Relaxed structures from a DFT study of these cases:
- a Si dangling bond (backed by three O) with added F near the interface of SiO2 on Si(001) (model 4)
- a Si dangling bond (backed by three O) near the interface of SiO2 on Si(001) (model 4)

They can include metastable forms and reference structures, such as a clean host or a free molecule. Learned potentials proposed many of the starting structures, and made any amorphous part.

A periodic cell (H6O109Si165), relaxed in r2SCAN:
280
Lattice="11.5491 0 0 0 11.5491 0 0.6552 -0.0234 34.7783" pbc="T T T"
Si 10.491 0.012 0.22
O 7.767 7.348 0.249
Si 6.169 11.208 0.371
O 9.924 1.501 0.522
Si 6.211 7.724 0.536
Si 1.312 0.004 0.771
Si 1.333 3.954 0.789
O 6.239 1.199 0.893
Si 10.489 4.204 0.92
Si 1.498 7.692 1.048
Si 10.65 7.716 1.043
O 5.553 6.352 1.094
O 9.694 10.751 1.379
O 5.911 3.774 1.667
Si 1.87 1.952 2.015
Si 9.825 2.269 2.005
Si 6.01 9.545 2.025
Si 5.978 2.2 2.167
Si 1.994 5.724 2.227
Si 1.947 9.695 2.151
Si 5.855 5.299 2.296
Si 9.956 5.918 2.343
Si 9.886 9.447 2.357
Si 3.913 1.882 3.33
Si 4.008 9.598 3.348
Si 7.932 1.946 3.441
Si 0.087 1.922 3.528
Si 7.885 5.724 3.479
Si 7.851 9.505 3.517
Si 3.929 5.632 3.579
Si 0.207 9.632 3.727
Si 0.22 5.755 3.758
Si 3.984 7.67 4.791
Si 4.002 11.519 4.753
Si 7.895 11.52 4.785
Si 3.927 3.705 4.883
Si 7.913 3.816 4.878
Si 7.82 7.615 4.894
Si 0.159 0.043 4.963
Si 0.146 3.779 4.981
Si 0.203 7.693 5.042
Si 5.938 11.538 6.14
Si 5.92 3.786 6.177
Si 5.882 7.655 6.21
Si 2.132 11.535 6.239
Si 2.076 3.755 6.314
Si 9.77 3.808 6.307
Si 2.153 7.68 6.305
Si 9.753 7.658 6.269
Si 9.754 11.525 6.256
Si 5.918 9.607 7.54
Si 5.94 1.883 7.567
Si 9.759 1.879 7.643
Si 2.113 5.721 7.622
Si 5.901 5.715 7.556
Si 9.774 5.742 7.631
Si 2.119 9.617 7.634
Si 9.761 9.588 7.608
Si 2.108 1.86 7.67
Si 7.825 5.737 8.938
Si 7.826 9.583 8.94
Si 4.048 1.896 8.988
Si 7.832 1.89 8.98
Si 11.7 1.867 8.988
Si 4.028 5.715 8.982
Si 11.716 5.732 8.963
Si 4.045 9.61 8.988
Si 11.702 9.58 8.96
Si 7.843 3.836 10.323
Si 11.707 3.813 10.334
Si 4.036 7.649 10.328
Si 11.715 7.645 10.326
Si 7.836 7.652 10.307
Si 7.831 11.494 10.307
Si 11.68 11.495 10.337
Si 4.04 3.814 10.369
Si 4.041 11.534 10.353
Si 2.085 3.807 11.694
Si 5.967 3.837 11.736
Si 9.767 3.844 11.688
Si 2.1 7.624 11.68
Si 5.949 7.638 11.715
Si 9.769 7.648 11.667
Si 2.076 11.495 11.659
Si 5.962 11.526 11.72
Si 9.736 11.512 11.68
Si 2.053 1.864 13.016
Si 9.704 1.911 13.022
Si 2.101 9.561 13.001
Si 5.925 9.579 13.038
Si 9.768 9.573 13.014
Si 6.021 1.911 13.079
Si 2.1 5.715 13.09
Si 5.977 5.739 13.141
Si 9.777 5.756 13.091
Si 4.034 1.805 14.284
Si 11.622 1.888 14.33
Si 11.722 9.59 14.328
Si 3.997 9.504 14.388
Si 7.849 9.61 14.371
Si 4.028 5.688 14.476
Si 7.9 5.775 14.549
Si 11.707 5.766 14.452
Si 7.899 1.997 14.565
Si 3.982 3.654 15.688
Si 11.616 3.781 15.728
Si 4.057 11.451 15.666
Si 7.93 11.505 15.746
Si 11.702 11.514 15.667
Si 3.989 7.624 15.828
Si 11.706 7.743 15.777
Si 7.836 7.77 15.821
Si 8.008 3.939 16.08
Si 2.112 0.282 16.894
Si 2.022 3.36 16.868
Si 5.987 0.041 17.017
Si 9.781 8.137 17.088
Si 9.85 11.255 17.082
O 6.792 3.999 17.215
Si 5.916 7.6 17.18
Si 2.045 7.703 17.175
O 2.049 1.825 17.447
Si 5.44 3.111 17.429
Si 9.968 3.964 17.419
O 5.946 1.578 17.537
O 9.843 9.696 17.619
H 5.952 6.259 17.817
O 1.98 4.324 18.169
O 2.162 10.888 18.207
O 9.929 0.708 18.376
O 9.758 7.202 18.427
O 6.068 10.641 18.352
Si 1.864 5.875 18.601
O 4.645 3.316 18.833
Si 2.441 9.41 18.801
Si 5.593 9.175 18.88
Si 9.848 2.219 18.994
Si 10.363 5.79 18.976
O 4.004 9.245 19.193
O 0.398 6 19.296
O 3.13 6.103 19.569
O 8.431 2.356 19.778
O 11.029 2.482 20.092
O 1.629 9.437 20.206
O 6.33 8.814 20.288
H 10.154 9.61 20.323
Si 4.583 2.802 20.373
O 9.654 5.536 20.414
O 5.435 6.37 20.731
O 0.911 0.446 20.777
O 3.61 1.58 20.823
O 6.035 2.247 20.766
Si 3.969 5.716 20.878
Si 7.568 2.414 21.138
O 4.13 4.133 21.173
Si 6.328 7.576 21.34
Si 11.709 1.749 21.366
Si 1.379 10.551 21.366
O 7.831 7.066 21.55
Si 9.302 6.435 21.723
Si 10.346 9.255 21.732
O 7.731 3.825 21.923
O 10.364 7.636 21.915
O 3.119 6.347 22.082
O 8.029 1.27 22.192
O 1.023 2.822 22.236
O 2.739 10.932 22.168
Si 3.631 0.755 22.262
O 11.756 9.886 22.277
O 10.621 1.13 22.378
H 4.992 0.363 22.621
O 9.084 9.863 22.562
O 5.686 7.988 22.767
O 9.339 5.486 23.047
Si 9.288 1.383 23.222
Si 8.447 4.164 23.335
O 3.049 1.753 23.415
Si 1.933 2.912 23.598
Si 2.861 5.971 23.618
O 9.321 2.89 23.828
O 2.587 4.385 23.787
O 1.555 6.831 24.052
Si 8.757 10.248 24.093
Si 5.406 7.541 24.294
O 9.179 0.249 24.36
O 4.206 6.453 24.412
O 7.181 10.138 24.397
O 7.337 4.432 24.48
O 1.056 2.631 24.942
O 6.771 6.926 24.937
O 9.58 9.215 25.008
O 5.067 8.851 25.188
Si 0.912 7.026 25.511
Si 7.232 5.547 25.636
Si 6.136 10 25.616
O 11.154 6.081 25.723
O 11.98 8.547 25.843
O 5.131 2.412 25.879
O 5.318 11.362 25.877
H 5.4 3.295 26.16
Si 10.485 9.012 26.321
O 8.639 5.642 26.406
Si 0.932 2.293 26.515
O 2.095 6.52 26.493
O 6.103 5.103 26.726
Si 5.483 1.139 26.793
O 11.259 1.268 26.769
Si 10.044 6.223 26.909
O 2.277 1.564 27.02
O 6.999 9.575 26.952
O 9.884 7.806 27.232
O 10.427 10.365 27.158
O 7.008 1.166 27.329
O 0.707 3.607 27.431
Si 10.662 0.235 27.856
O 2.703 10.68 27.935
Si 2.587 6.566 28.021
O 4.532 1.026 28.122
Si 5.712 5.869 28.116
O 4.122 6.101 28.141
Si 2.947 0.719 28.209
O 10.573 5.439 28.22
O 6.551 7.254 28.196
O 4.854 9.205 28.247
Si 6.42 8.861 28.283
O 9.327 0.892 28.454
O 2.443 8.097 28.506
Si 11.909 4.618 28.643
Si 7.813 1.333 28.707
Si 3.337 9.414 28.705
O 1.623 5.609 28.889
O 11.637 11.466 29.098
O 7.694 2.866 29.191
O 6.145 4.972 29.355
O 2.31 1.09 29.672
O 7.153 9.369 29.659
O 7.185 0.425 29.887
O 11.639 3.878 30.041
Si 6.748 3.733 30.168
Si 0.948 0.459 30.343
O 3.422 9.723 30.272
O 5.471 2.896 30.736
Si 7.273 10.618 30.73
H 6.947 7.961 30.84
O 11.603 1.532 31.144
O 7.635 4.216 31.427
O 6.93 7.213 31.447
O 1.313 10.795 31.361
Si 11.642 3.116 31.46
Si 2.527 9.755 31.6
O 8.649 10.595 31.596
O 6.019 10.515 31.739
O 1.994 8.278 32.013
O 4.36 7.129 32.209
Si 5.006 2.589 32.261
O 1.421 3.31 32.34
O 4.503 1.069 32.363
O 10.415 3.623 32.372
Si 5.91 6.99 32.66
O 3.572 10.218 32.738
O 3.894 3.639 32.757
O 2.211 5.72 32.79
Si 2.875 7.189 32.848
Si 4.915 11.107 32.765
Si 7.161 4.208 32.984
O 9.516 8.732 33.138
Si 9.2 10.318 33.107
O 6.293 2.854 33.218
Si 2.449 4.167 33.232
O 6.216 5.498 33.21
O 10.052 6.114 33.266
O 10.587 11.078 33.526
Si 9.995 4.517 33.665
O 6.145 8.034 33.894
O 8.43 4.182 33.966
Si 9.773 7.474 34.124
O 8.071 10.805 34.169
H 2.727 0.063 34.292
O 5.462 11.081 34.274
O 2.94 7.662 34.386
